Relaxed structures from a DFT study of an adlayer of CH3 on Si-terminated C49-TiSi2(021) (axes a < c < b)

They can include metastable forms and reference structures, such as a clean host or a free molecule. Learned potentials proposed many of the starting structures, and made any amorphous part.

A slab (C16H48Si60Ti30), relaxed in rev-vdW-DF2 with the first 50 atoms held:
154
Lattice="11.7086 0 0 -1.6479 11.592 0 0 0 25" pbc="T T F"
Si 1.822 2.099 6
Si 10.859 4.418 6
Si 8.188 6.736 6
Si 5.517 9.055 6
Si 2.845 11.373 6
Si 8.806 2.053 6.371
Si 6.135 4.371 6.371
Si 3.464 6.689 6.371
Si 0.793 9.008 6.371
Si 9.83 11.326 6.371
Ti 7.108 0.096 7.026
Ti 4.437 2.414 7.026
Ti 1.766 4.732 7.026
Ti -0.906 7.051 7.026
Ti 8.132 9.369 7.026
Ti 11.299 2.226 7.299
Ti 8.627 4.544 7.299
Ti 5.956 6.863 7.299
Ti 3.285 9.181 7.299
Ti 0.614 11.499 7.299
Si 9.6 0.269 7.954
Si 6.929 2.587 7.954
Si 4.258 4.906 7.954
Si 1.586 7.224 7.954
Si -1.085 9.543 7.954
Si 4.876 0.222 8.325
Si 2.205 2.541 8.325
Si -0.466 4.859 8.325
Si 8.571 7.177 8.325
Si 5.9 9.496 8.325
Si 0.732 0.844 9.162
Si 9.77 3.162 9.162
Si 7.098 5.481 9.162
Si 4.427 7.799 9.162
Si 1.756 10.117 9.162
Si 7.717 0.797 9.533
Si 5.045 3.115 9.533
Si 2.374 5.434 9.533
Si -0.297 7.752 9.533
Si 8.74 10.07 9.533
Ti 3.347 1.158 10.188
Ti 0.676 3.477 10.188
Ti 9.713 5.795 10.188
Ti 7.042 8.114 10.188
Ti 4.371 10.432 10.188
Ti 10.209 0.97 10.46
Ti 7.538 3.289 10.46
Ti 4.866 5.607 10.46
Ti 2.195 7.926 10.46
Ti -0.476 10.244 10.46
Si 5.854 1.356 11.102
Si 3.155 3.666 11.096
Si 0.503 5.996 11.079
Si 9.563 8.281 11.137
Si 6.877 10.625 11.096
Si 1.08 1.248 11.484
Si 7.436 5.875 11.471
Si 4.788 8.234 11.498
Si 2.116 10.525 11.508
Si 10.173 3.627 11.566
Si 3.342 6.518 12.291
Si 8.697 1.918 12.361
Si 0.684 8.886 12.427
Si 6.052 4.285 12.485
Si 9.769 11.226 12.475
Si 1.194 4.207 12.643
Si 3.93 1.852 12.728
Si 10.359 6.379 12.728
Si 7.636 8.825 12.693
Si 4.973 11.075 12.735
Ti 8.516 4.444 13.33
Ti 5.887 6.8 13.308
Ti 11.185 2.121 13.407
Ti 3.266 9.046 13.425
Ti 0.524 11.46 13.394
Ti 3.772 4.323 13.512
Ti 1.169 6.646 13.526
Ti 7.508 11.324 13.542
Ti 6.459 2.039 13.572
Ti 10.12 9.009 13.594
Si 8.431 6.978 13.989
Si 4.696 0.033 14.077
Si 1.954 2.495 14.051
Si 5.742 9.318 14.288
Si 3.449 6.522 14.747
Si 8.881 2.002 14.839
H -0.299 5.737 14.991
H -0.626 7.552 15.086
Si 1.218 9.469 15.055
Si 6.021 4.176 15.218
H 1.357 5.02 15.188
Si 9.903 11.178 15.178
H 6.247 6.909 15.312
H 2.405 0.536 15.355
H 6.261 1.578 15.515
H 3.638 3.957 15.492
H 9.179 5.239 15.465
H 3.376 8.754 15.527
H 7.685 10.825 15.49
C 5.425 0.828 15.632
C 2.813 3.185 15.604
C 0.358 5.125 15.635
C 8.791 7.86 15.639
H 9.248 8.881 15.55
C 6.691 10.343 15.619
C 0.02 8.165 15.739
C 4.406 9.137 15.698
Si 11.009 3.554 15.846
C 1.418 0.456 15.883
C 6.366 5.95 15.887
H 3.308 2.365 16.131
H 7.824 8.067 16.104
H 6.027 11.084 16.062
H 4.656 1.355 16.202
H 1.139 1.467 16.181
H 5.88 0.095 16.307
H 2.11 3.652 16.299
C 9.502 4.641 16.348
H 7.365 5.993 16.336
H 9.401 7.289 16.343
H 0.626 7.448 16.302
H 4.891 8.355 16.296
H 4.302 10.018 16.331
H 6.905 9.599 16.396
H -0.619 8.653 16.481
H 0.459 5.613 16.616
H 5.643 6.056 16.706
C 3.244 6.497 16.695
C 8.679 1.668 16.758
H 8.611 4.159 16.75
H 0.016 11.486 16.787
C 1.731 9.942 16.889
H 9.346 0.845 17.032
H 7.653 1.34 16.965
H 3.063 5.458 17.007
H 2.361 7.082 16.988
H 2.257 10.897 17.01
C 5.851 3.612 17.099
H 9.85 5.388 17.085
C 9.471 10.744 17.072
H 5.849 2.546 17.343
H 4.084 6.878 17.289
H 2.373 9.153 17.307
H 8.508 10.289 17.32
H 8.884 2.501 17.434
H 10.257 10.06 17.434
H 4.919 4.048 17.498
H 0.835 9.965 17.527
C -0.139 2.951 17.589
H 11.228 0.074 17.661
H 0.941 2.78 17.7
H 6.676 4.077 17.663
H 11.054 2.051 17.942
H -0.409 3.771 18.279
